Relaxed structures: I4/mmm In(101) on P63/mmc Ta3AlC2(0001)

12 cells of In(101) on 13 of Ta3AlC2(0001), with [13-1] along [7-5-20]; the film is strained by −3.0% and −3.6% in the plane and +5.3% along its normal. The learned potential PET-MAD placed the film on the substrate, for up to three pairs of terminations. DFT then relaxed up to 6 Å on each side of the interface, with the rest of the substrate held and the rest of the film rigid, and the same atoms of each slab alone.

The interface (Al26C52In60Ta78), relaxed in r2SCAN+rVV10:
216
Lattice="-3.0813 10.6739 0 -7.7032 -8.0054 0 0 0 44.8" pbc="T T F"
Al -6.162 -5.343 7.151
Al -7.703 -2.675 7.151
Al -4.622 -2.675 7.151
Al -9.244 -0.006 7.151
Al -6.162 -0.006 7.151
Al -3.081 -0.006 7.151
Al -7.703 2.662 7.151
Al -4.622 2.662 7.151
Al -1.54 2.662 7.151
Al -6.162 5.331 7.151
Al -3.081 5.331 7.151
Al -4.622 7.999 7.151
Al -3.081 10.668 7.151
Ta -7.707 -6.225 9.346
Ta -6.166 -3.557 9.346
Ta -7.707 -0.888 9.346
Ta -4.625 -0.888 9.346
Ta -1.544 -0.888 9.346
Ta -9.247 1.78 9.346
Ta -6.166 1.78 9.346
Ta -3.085 1.78 9.346
Ta -7.707 4.449 9.346
Ta -4.625 4.449 9.346
Ta -1.544 4.449 9.346
Ta -6.166 7.117 9.346
Ta -3.085 7.117 9.346
C -7.705 -4.448 10.591
C -4.624 -4.448 10.591
C -9.246 -1.779 10.591
C -6.164 -1.779 10.591
C -3.083 -1.779 10.591
C -7.705 0.889 10.591
C -4.624 0.889 10.591
C -1.542 0.889 10.591
C -9.246 3.558 10.591
C -6.164 3.558 10.591
C -3.083 3.558 10.591
C -4.624 6.226 10.591
C -3.083 8.895 10.591
Ta -6.163 -5.337 11.902
Ta -7.703 -2.668 11.902
Ta -4.622 -2.668 11.902
Ta -9.244 0 11.902
Ta -6.163 0 11.902
Ta -3.081 0 11.902
Ta 0 0 11.902
Ta -7.703 2.669 11.902
Ta -4.622 2.669 11.902
Ta -1.541 2.669 11.902
Ta -6.163 5.337 11.902
Ta -3.081 5.337 11.902
Ta -4.622 8.005 11.902
C -7.703 -6.226 13.209
C -6.163 -3.558 13.209
C -7.703 -0.889 13.209
C -4.622 -0.889 13.209
C -1.541 -0.889 13.209
C -9.244 1.779 13.209
C -6.163 1.779 13.209
C -3.081 1.779 13.209
C -7.703 4.448 13.209
C -4.622 4.448 13.209
C -1.541 4.447 13.209
C -6.163 7.116 13.209
C -3.081 7.116 13.209
Ta -7.703 -4.447 14.477
Ta -4.622 -4.447 14.477
Ta -9.244 -1.779 14.477
Ta -6.163 -1.779 14.477
Ta -3.081 -1.779 14.477
Ta -7.703 0.89 14.477
Ta -4.622 0.89 14.477
Ta -1.541 0.89 14.477
Ta -9.244 3.558 14.477
Ta -6.163 3.558 14.477
Ta -3.081 3.558 14.477
Ta -4.622 6.227 14.477
Ta -3.081 8.895 14.477
Al -6.163 -5.337 16.69
Al -7.703 -2.668 16.69
Al -4.622 -2.668 16.69
Al -9.244 0 16.69
Al -6.163 0 16.69
Al -3.081 0 16.69
Al 0 0 16.69
Al -7.703 2.669 16.69
Al -4.622 2.669 16.69
Al -1.541 2.669 16.69
Al -6.163 5.337 16.69
Al -3.081 5.337 16.69
Al -4.622 8.005 16.69
Ta -7.703 -4.447 18.903
Ta -4.622 -4.447 18.903
Ta -9.244 -1.779 18.903
Ta -6.163 -1.779 18.903
Ta -3.081 -1.779 18.903
Ta -7.703 0.89 18.903
Ta -4.622 0.89 18.903
Ta -1.541 0.89 18.903
Ta -9.244 3.558 18.903
Ta -6.163 3.558 18.903
Ta -3.081 3.558 18.903
Ta -4.622 6.227 18.903
Ta -3.081 8.895 18.903
C -7.705 -6.223 20.171
C -6.162 -3.552 20.172
C -7.702 -0.883 20.174
C -4.621 -0.883 20.175
C -1.544 -0.886 20.174
C -9.244 1.782 20.173
C -6.161 1.781 20.174
C -3.084 1.782 20.174
C -4.62 4.449 20.174
C -7.702 4.451 20.171
C -1.542 4.452 20.173
C -6.162 7.12 20.173
C -3.081 7.12 20.175
Ta -6.163 -5.333 21.485
Ta -7.704 -2.662 21.489
Ta -4.621 -2.662 21.49
Ta -9.245 0.003 21.493
Ta -6.161 0.004 21.497
Ta -3.082 0.008 21.497
Ta -0.002 0.005 21.489
Ta -7.702 2.672 21.488
Ta -4.626 2.671 21.497
Ta -1.541 2.674 21.489
Ta -6.159 5.34 21.489
Ta -3.082 5.343 21.493
Ta -4.622 8.01 21.492
C -7.706 -4.442 22.782
C -4.617 -4.44 22.782
C -9.241 -1.776 22.797
C -6.164 -1.783 22.807
C -3.084 -1.775 22.801
C -7.703 0.897 22.801
C -4.622 0.894 22.808
C -1.532 0.897 22.805
C -9.242 3.558 22.783
C -6.169 3.567 22.807
C -3.077 3.56 22.798
C -4.622 6.229 22.796
C -3.081 8.903 22.796
Ta -7.693 -6.218 24.015
Ta -6.167 -3.56 24.016
Ta -7.711 -0.874 24.044
Ta -4.628 -0.885 24.047
Ta -1.542 -0.892 24.041
Ta -9.247 1.801 24.04
Ta -6.162 1.79 24.048
Ta -3.074 1.781 24.047
Ta -1.526 4.449 24.04
Ta -7.708 4.461 24.014
Ta -4.607 4.455 24.039
Ta -6.173 7.114 24.042
Ta -3.08 7.124 24.031
In -7.655 -7.887 26.468
In -4.706 -2.852 26.469
In -7.612 -2.78 26.47
In -3.079 -0.06 26.487
In -9.252 0.018 26.46
In -6.195 0.023 26.493
In -4.567 2.687 26.481
In -1.348 2.67 26.47
In -7.802 2.836 26.478
In -6.265 5.315 26.457
In -3.047 5.34 26.454
In -4.616 7.982 26.457
In -4.228 -0.818 29.248
In -6.548 1.464 29.244
In -8.851 3.683 29.25
In -8.037 -4.784 29.256
In -4.952 -3.908 29.291
In -7.345 -1.684 29.29
In -1.106 0.072 29.298
In -9.626 0.507 29.335
In -3.385 2.323 29.277
In -5.765 4.566 29.313
In -2.708 5.414 29.348
In -4.921 7.657 29.356
In -8.163 -4.707 32.342
In -5.081 -3.817 32.342
In -7.392 -1.594 32.342
In -4.311 -0.704 32.342
In -1.23 0.185 32.342
In -9.703 0.63 32.342
In -6.622 1.52 32.342
In -3.541 2.409 32.342
In -8.933 3.743 32.342
In -5.852 4.633 32.342
In -2.77 5.522 32.342
In -5.081 7.746 32.342
In -6.347 -5.141 35.147
In -8.658 -2.917 35.147
In -5.577 -2.028 35.147
In -2.495 -1.138 35.147
In -7.888 0.196 35.147
In -4.806 1.086 35.147
In -1.725 1.975 35.147
In -10.199 2.42 35.147
In -7.117 3.309 35.147
In -4.036 4.199 35.147
In -6.347 6.423 35.147
In -3.266 7.312 35.147
In -7.613 -6.452 37.942
In -6.843 -3.339 37.942
In -3.761 -2.45 37.942
In -9.154 -1.115 37.942
In -6.072 -0.226 37.942
In -2.991 0.664 37.942
In -8.383 1.998 37.942
In -5.302 2.887 37.942
In -2.221 3.777 37.942
In -7.613 5.111 37.942
In -4.532 6 37.942
In -3.761 9.114 37.942

The strained slab of I4/mmm In(101) alone (In60), relaxed in r2SCAN+rVV10:
60
Lattice="-3.0813 10.6739 0 -7.7032 -8.0054 0 0 0 25.6" pbc="T T F"
In -7.534 -6.588 7.212
In -6.763 -3.474 7.216
In -3.673 -2.582 7.211
In -9.076 -1.25 7.213
In -5.991 -0.37 7.202
In -2.907 0.53 7.205
In -8.3 1.865 7.211
In -5.218 2.747 7.2
In -2.141 3.649 7.209
In -7.534 4.98 7.203
In -4.458 5.864 7.212
In -3.674 8.978 7.226
In -8.049 -4.811 10.009
In -4.957 -3.928 10.013
In -7.274 -1.708 10.011
In -4.196 -0.809 10.006
In -1.113 0.077 10.019
In -9.576 0.524 10.016
In -6.502 1.41 10.005
In -3.422 2.306 10.001
In -8.819 3.638 10.008
In -5.737 4.517 10.002
In -2.659 5.42 10.016
In -4.964 7.639 10.017
In -6.237 -5.221 12.8
In -8.549 -2.997 12.8
In -5.467 -2.108 12.8
In -2.386 -1.218 12.8
In -7.778 0.116 12.8
In -4.697 1.005 12.8
In -1.616 1.895 12.8
In -10.089 2.34 12.8
In -7.008 3.229 12.8
In -3.927 4.119 12.8
In -6.237 6.342 12.8
In -3.156 7.232 12.8
In -7.503 -6.545 15.605
In -6.733 -3.431 15.605
In -3.652 -2.542 15.605
In -9.044 -1.208 15.605
In -5.963 -0.318 15.605
In -2.881 0.571 15.605
In -8.274 1.906 15.605
In -5.192 2.795 15.605
In -2.111 3.685 15.605
In -7.503 5.019 15.605
In -4.422 5.908 15.605
In -3.652 9.022 15.605
In -7.999 -4.743 18.4
In -4.918 -3.853 18.4
In -7.229 -1.63 18.4
In -4.147 -0.74 18.4
In -1.066 0.149 18.4
In -9.54 0.594 18.4
In -6.458 1.484 18.4
In -3.377 2.373 18.4
In -8.769 3.707 18.4
In -5.688 4.597 18.4
In -2.607 5.486 18.4
In -4.918 7.71 18.4
